Relaxed surfaces of AlGa3As4 (I-42m)

Miller indices refer to the conventional cell with roughly a = 5.6 Å, c = 11.3 Å. A slab's termination, or an adsorbate's site, needn't be the most stable one. Unless it was free, the lattice is the bulk crystal's, which may come from another functional.

A (110) slab (3 Al, 12 As and 9 Ga atoms), relaxed in r2SCAN with the first 8 atoms held:
24
Lattice="6.9435 0 0 -2.313 6.547 0 0 0 23.9642" pbc="T T F"
Ga 0 0 10.98
As 0.001 2.454 10.98
Al 2.315 3.273 10.98
As 2.317 5.728 10.98
Ga 3.472 0 12.984
As 3.471 2.456 12.985
Ga -1.156 3.273 12.984
As -1.157 5.729 12.984
As -0.132 2.551 6.751
As 2.181 5.821 6.751
Al 6.618 0.23 7.422
Ga 1.993 3.501 7.406
Ga -1.125 3.247 8.909
Ga 1.194 6.526 8.909
As 3.494 2.44 8.98
As -1.13 5.71 8.98
As 0.032 2.43 14.976
As 2.35 5.708 14.976
Ga 2.349 3.25 15.053
Al -2.273 6.519 15.062
Ga 3.155 0.225 16.535
Ga 5.47 3.497 16.535
As 3.346 2.544 17.207
As -1.274 5.812 17.207

A (102) slab (6 Al, 24 As and 18 Ga atoms), relaxed in r2SCAN:
48
Lattice="5.6703 0 0 0 16.0361 0 0 0 23.9648" pbc="T T F"
As 1.343 4.008 6.743
As 1.34 8.012 6.746
As 1.341 12.034 6.736
As 1.36 0 6.751
Ga 2.519 2.01 7.442
Ga 2.523 6.012 7.423
Al 2.508 10.024 7.424
Ga 2.523 14.025 7.433
Al 0.11 -0.001 8.873
Ga 0.109 4.009 8.887
Ga 0.107 8.022 8.886
Ga 0.114 12.023 8.882
As 4.363 2.004 9.005
As 4.357 6.015 9.006
As 4.353 10.022 8.989
As 4.364 14.03 9.003
As 1.493 0 10.934
As 1.498 4.008 10.947
As 1.496 8.017 10.944
As 1.496 12.026 10.944
Ga 2.925 2.003 11.024
Al 2.924 6.013 11.02
Ga 2.924 10.022 11.017
Ga 2.923 14.032 11.018
Ga 0.09 0 12.941
Ga 0.088 4.007 12.947
Ga 0.089 8.017 12.948
Al 0.089 12.026 12.945
As 4.328 2.003 13.031
As 4.332 6.013 13.021
As 4.331 10.022 13.021
As 4.333 14.031 13.018
As 1.528 -0.001 14.96
As 1.529 4.01 14.962
As 1.518 8.017 14.976
As 1.522 12.024 14.959
Al 2.945 2.004 15.092
Ga 2.949 6.016 15.083
Ga 2.942 10.018 15.079
Ga 2.944 14.03 15.077
Ga 5.358 4.014 16.531
Al 5.343 8.015 16.541
Ga 5.359 12.027 16.541
Ga 5.354 16.029 16.523
As 4.195 2.003 17.214
As 4.176 6.005 17.229
As 4.175 10.028 17.219
As 4.178 14.031 17.222

A (001) slab (3 Al, 12 As and 9 Ga atoms), relaxed in r2SCAN:
24
Lattice="5.6703 0 0 0 5.6703 0 0 0 30.9467" pbc="T T F"
Ga 0 2.835 8.139
As 4.06 1.226 8.273
As 1.611 4.445 8.273
Al 0 0 9.775
Ga 2.835 2.835 9.797
As 1.412 1.413 11.223
As 4.258 4.257 11.223
Ga 2.835 0 12.639
Ga 0 2.835 12.64
As 4.253 1.418 14.059
As 1.418 4.253 14.059
Ga 0 0 15.473
Al 2.835 2.835 15.473
As 1.418 1.418 16.888
As 4.253 4.253 16.888
Ga 2.835 0 18.308
Ga 0 2.835 18.307
As 4.258 1.413 19.724
As 1.412 4.257 19.724
Ga 2.835 2.835 21.149
Al 0 0 21.172
As 1.611 1.226 22.674
As 4.06 4.445 22.674
Ga 0 2.835 22.808

A (211) slab (5 Al, 20 As and 15 Ga atoms), relaxed in r2SCAN with the first 14 atoms held:
40
Lattice="6.9435 0 0 -0.0023 10.6074 0 0 0 26.0046" pbc="T T F"
As 3.469 6.06 10.991
Al 4.628 1.515 11.301
As 2.314 2.274 11.61
Ga 3.469 8.334 11.919
As 1.154 9.091 12.228
Ga 2.313 4.546 12.538
As 0 5.304 12.848
Ga 1.156 0.757 13.157
As 5.784 1.514 13.466
Al -0.002 7.576 13.775
As 4.627 8.335 14.085
Ga 5.785 3.788 14.394
As 3.469 4.545 14.703
Ga 4.628 -0.001 15.013
As 3.284 7.597 7.06
As 2.152 3.759 7.66
Ga 5.179 6.3 7.692
Ga 4.478 3.943 8.042
As 1.028 0.021 8.287
Ga 3.114 9.481 8.523
Al 2.274 5.997 8.711
As 0.026 6.855 9.213
Ga 1.292 2.219 9.346
As 5.868 2.976 9.786
Ga 0.052 9.183 9.996
As 4.65 9.855 10.386
Ga 5.8 5.271 10.706
As 2.339 0.816 15.246
Ga 3.518 6.798 15.684
As 1.205 7.643 15.992
Al 2.355 2.995 16.34
As 6.918 3.853 16.647
Ga 1.386 9.957 16.897
As 5.983 -0.001 17.127
Ga 6.546 6.24 17.141
Ga 5.373 2.257 17.665
As 4.396 6.78 18.044
Al 4.345 9.218 18.172
As 3.204 2.39 18.642
As 2.53 10.588 19.013
